Relaxed structures: Y2SSe2

Biaxial strain was applied to Y2SSe2 in the (100) plane. Positive strain is tensile. Indices refer to the conventional cell of the ordered crystal (Immm). The atoms and the rest of the lattice relaxed, so that the only stress is the imposed one.

Y2SSe2 (Immm), relaxed in WC (GPAW):
{"group": "Immm", "cell": {"a": 3.931, "b": 5.618, "c": 12.124}, "sites": [["S", "2b", 0, 0.5, 0.5], ["Se", "4j", 0, 0.5, 0.1769], ["Y", "4i", 0, 0, 0.1569]]}

Y2SSe2 (Immm), -3% biaxial strain in the (100) plane, relaxed in r2SCAN (VASP):
{"group": "Immm", "cell": {"a": 4.034, "b": 5.501, "c": 11.973}, "sites": [["S", "2b", 0, 0.5, 0.5], ["Se", "4j", 0, 0.5, 0.1763], ["Y", "4i", 0, 0, 0.1564]]}

Y2SSe2 (Immm), -3% biaxial strain in the (100) plane, relaxed in PBEsol (Quantum ESPRESSO):
{"group": "Immm", "cell": {"a": 3.977, "b": 5.452, "c": 11.767}, "sites": [["S", "2b", 0, 0.5, 0.5], ["Se", "4j", 0, 0.5, 0.1726], ["Y", "4i", 0, 0, 0.1577]]}

Y2SSe2 (Immm), -3% biaxial strain in the (100) plane, relaxed in WC (GPAW):
{"group": "Immm", "cell": {"a": 3.976, "b": 5.45, "c": 11.758}, "sites": [["S", "2b", 0, 0.5, 0.5], ["Se", "4j", 0, 0.5, 0.1724], ["Y", "4i", 0, 0, 0.1577]]}

Y2SSe2 (Immm), -1.5% biaxial strain in the (100) plane, relaxed in r2SCAN (VASP):
{"group": "Immm", "cell": {"a": 4.009, "b": 5.586, "c": 12.158}, "sites": [["S", "2b", 0, 0.5, 0.5], ["Se", "4j", 0, 0.5, 0.1783], ["Y", "4i", 0, 0, 0.1562]]}

Y2SSe2 (Immm), -1.5% biaxial strain in the (100) plane, relaxed in PBEsol (Quantum ESPRESSO):
{"group": "Immm", "cell": {"a": 3.953, "b": 5.536, "c": 11.949}, "sites": [["S", "2b", 0, 0.5, 0.5], ["Se", "4j", 0, 0.5, 0.1748], ["Y", "4i", 0, 0, 0.1573]]}

Y2SSe2 (Immm), -1.5% biaxial strain in the (100) plane, relaxed in WC (GPAW):
{"group": "Immm", "cell": {"a": 3.952, "b": 5.534, "c": 11.94}, "sites": [["S", "2b", 0, 0.5, 0.5], ["Se", "4j", 0, 0.5, 0.1746], ["Y", "4i", 0, 0, 0.1573]]}

Y2SSe2 (Immm), +1.5% biaxial strain in the (100) plane, relaxed in r2SCAN (VASP):
{"group": "Immm", "cell": {"a": 3.967, "b": 5.756, "c": 12.528}, "sites": [["S", "2b", 0, 0.5, 0.5], ["Se", "4j", 0, 0.5, 0.1826], ["Y", "4i", 0, 0, 0.1556]]}

Y2SSe2 (Immm), +1.5% biaxial strain in the (100) plane, relaxed in PBEsol (Quantum ESPRESSO):
{"group": "Immm", "cell": {"a": 3.912, "b": 5.704, "c": 12.313}, "sites": [["S", "2b", 0, 0.5, 0.5], ["Se", "4j", 0, 0.5, 0.1794], ["Y", "4i", 0, 0, 0.1565]]}

Y2SSe2 (Immm), +1.5% biaxial strain in the (100) plane, relaxed in WC (GPAW):
{"group": "Immm", "cell": {"a": 3.911, "b": 5.702, "c": 12.304}, "sites": [["S", "2b", 0, 0.5, 0.5], ["Se", "4j", 0, 0.5, 0.1792], ["Y", "4i", 0, 0, 0.1565]]}

Y2SSe2 (Immm), +3% biaxial strain in the (100) plane, relaxed in r2SCAN (VASP):
{"group": "Immm", "cell": {"a": 3.95, "b": 5.841, "c": 12.713}, "sites": [["S", "2b", 0, 0.5, 0.5], ["Se", "4j", 0, 0.5, 0.1849], ["Y", "4i", 0, 0, 0.1554]]}

Y2SSe2 (Immm), +3% biaxial strain in the (100) plane, relaxed in PBEsol (Quantum ESPRESSO):
{"group": "Immm", "cell": {"a": 3.895, "b": 5.789, "c": 12.495}, "sites": [["S", "2b", 0, 0.5, 0.5], ["Se", "4j", 0, 0.5, 0.1819], ["Y", "4i", 0, 0, 0.1561]]}

Y2SSe2 (Immm), +3% biaxial strain in the (100) plane, relaxed in WC (GPAW):
{"group": "Immm", "cell": {"a": 3.894, "b": 5.787, "c": 12.486}, "sites": [["S", "2b", 0, 0.5, 0.5], ["Se", "4j", 0, 0.5, 0.1817], ["Y", "4i", 0, 0, 0.1561]]}

Y2SSe2 (Immm), +3% biaxial strain in the (100) plane, other dimensions held, relaxed in r2SCAN (VASP):
{"group": "Immm", "cell": {"a": 3.987, "b": 5.841, "c": 12.713}, "sites": [["S", "2b", 0, 0.5, 0.5], ["Se", "4j", 0, 0.5, 0.1859], ["Y", "4i", 0, 0, 0.1552]]}

Y2SSe2 (Immm), +3% biaxial strain in the (100) plane, other dimensions held, relaxed in PBEsol (Quantum ESPRESSO):
{"group": "Immm", "cell": {"a": 3.931, "b": 5.789, "c": 12.495}, "sites": [["S", "2b", 0, 0.5, 0.5], ["Se", "4j", 0, 0.5, 0.1829], ["Y", "4i", 0, 0, 0.1559]]}

Y2SSe2 (Immm), +3% biaxial strain in the (100) plane, other dimensions held, relaxed in WC (GPAW):
{"group": "Immm", "cell": {"a": 3.93, "b": 5.787, "c": 12.486}, "sites": [["S", "2b", 0, 0.5, 0.5], ["Se", "4j", 0, 0.5, 0.1828], ["Y", "4i", 0, 0, 0.1559]]}
